Relaxed structures: Im-3m K(110) on Immm RbO(011)

6 cells of K(110) on 6 of RbO(011), with [1-1-1] along [01-1]; the film is strained by +0.2% and −4.4% in the plane and +1.3% along its normal. The learned potential PET-MAD placed the film on the substrate, for up to three pairs of terminations. DFT then relaxed up to 6 Å on each side of the interface, with the rest of the substrate held and the rest of the film rigid, and the same atoms of each slab alone.

The interface (K24O48Rb48), relaxed in r2SCAN+rVV10:
120
Lattice="0 9.2067 0 -12.4201 0 0 0 0 44.8" pbc="T T F"
Rb -8.293 1.628 7.013
Rb -4.153 1.628 7.013
Rb -0.013 1.628 7.013
Rb -10.363 6.231 7.013
Rb -6.223 6.231 7.013
Rb -2.083 6.231 7.013
O -8.296 4.455 7.568
O -4.156 4.455 7.568
O -0.016 4.455 7.568
O -10.366 9.058 7.568
O -6.226 9.058 7.568
O -2.086 9.058 7.568
O -10.367 0.84 8.716
O -6.227 0.84 8.716
O -2.087 0.84 8.716
O -8.297 5.443 8.716
O -4.157 5.443 8.716
O -0.017 5.443 8.716
Rb -10.362 3.648 9.258
Rb -6.222 3.648 9.258
Rb -2.082 3.648 9.258
Rb -8.292 8.251 9.258
Rb -4.152 8.251 9.258
Rb -0.011 8.251 9.258
Rb -10.35 0.906 11.579
Rb -6.21 0.906 11.579
Rb -2.07 0.906 11.579
Rb -8.28 5.509 11.579
Rb -4.14 5.509 11.579
Rb 0 5.509 11.579
O -10.35 3.704 12.116
O -6.21 3.704 12.116
O -2.07 3.704 12.116
O -8.28 8.307 12.116
O -4.14 8.307 12.116
O 0 8.307 12.116
O -8.28 0.08 13.272
O -4.14 0.08 13.272
O 0 0.08 13.272
O -10.35 4.683 13.272
O -6.21 4.683 13.272
O -2.07 4.683 13.272
Rb -8.28 2.878 13.809
Rb -4.14 2.878 13.809
Rb 0 2.878 13.809
Rb -10.35 7.481 13.809
Rb -6.21 7.481 13.809
Rb -2.07 7.481 13.809
Rb -8.28 0.149 16.12
Rb -4.14 0.149 16.12
Rb 0 0.149 16.12
Rb -10.35 4.752 16.12
Rb -6.21 4.752 16.12
Rb -2.07 4.752 16.12
O -8.28 2.947 16.657
O -4.14 2.947 16.657
O 0 2.947 16.657
O -10.35 7.55 16.657
O -6.21 7.55 16.657
O -2.07 7.55 16.657
O -8.28 3.926 17.813
O -4.14 3.926 17.813
O 0 3.926 17.813
O -10.35 8.53 17.813
O -6.21 8.53 17.813
O -2.07 8.53 17.813
Rb -10.348 2.136 18.349
Rb -8.279 6.708 18.338
Rb -4.14 6.702 18.346
Rb 0.001 6.707 18.337
Rb -6.212 2.161 18.378
Rb -2.066 2.159 18.378
Rb -10.346 8.578 20.576
Rb -2.046 8.642 20.595
Rb -6.221 8.65 20.593
Rb -8.229 3.986 20.746
Rb -0.015 3.979 20.742
Rb -4.121 3.951 20.87
O -10.328 2.173 21.139
O -8.263 6.761 21.159
O -4.139 6.75 21.152
O -0.009 6.75 21.159
O -6.186 2.195 21.418
O -2.048 2.185 21.42
O -12.413 7.827 22.206
O -8.282 7.843 22.2
O -4.133 7.843 22.178
O -10.332 3.168 22.269
O -6.196 3.098 22.626
O -2.027 3.085 22.633
Rb -12.268 1.272 22.902
Rb -8.382 1.289 22.92
Rb -10.344 6.059 22.911
Rb -6.213 6.19 22.89
Rb -2.069 6.151 22.874
Rb -4.114 1.187 22.996
K -6.283 3.38 25.231
K -1.799 3.276 25.269
K -1.665 7.879 26.625
K -6.165 8.171 26.711
K -10.268 0.964 27.006
K -10.057 5.508 27.111
K -3.916 5.21 29.511
K -3.712 0.756 30.083
K -7.784 2.526 30.117
K -12.306 3.542 30.217
K -7.854 7.093 30.534
K -12.079 8.121 30.499
K -9.945 0.642 34
K -1.665 2.176 34
K -5.805 3.71 34
K -9.945 5.245 34
K -1.665 6.779 34
K -5.805 8.314 34
K -3.734 0.64 37.794
K -7.874 2.175 37.794
K -12.014 3.709 37.794
K -3.734 5.244 37.794
K -7.874 6.778 37.794
K -12.014 8.312 37.794

The strained slab of Im-3m K(110) alone (K24), relaxed in r2SCAN+rVV10:
24
Lattice="0 9.2067 0 -12.4201 0 0 0 0 25.6" pbc="T T F"
K -10.117 0.891 7.15
K -5.965 3.979 7.147
K -10.108 5.497 7.124
K -1.816 7.069 7.141
K -5.965 8.574 7.135
K -1.82 2.47 7.177
K -3.727 0.651 10.938
K -7.858 2.18 10.935
K -11.989 3.737 10.937
K -3.726 5.277 10.941
K -7.877 6.785 10.939
K -12.002 8.321 10.951
K -9.943 0.629 14.682
K -1.663 2.164 14.682
K -5.803 3.698 14.682
K -9.943 5.232 14.682
K -1.663 6.767 14.682
K -5.803 8.301 14.682
K -3.731 0.628 18.476
K -7.871 2.162 18.476
K -12.012 3.697 18.476
K -3.731 5.231 18.476
K -7.871 6.766 18.476
K -12.012 8.3 18.476
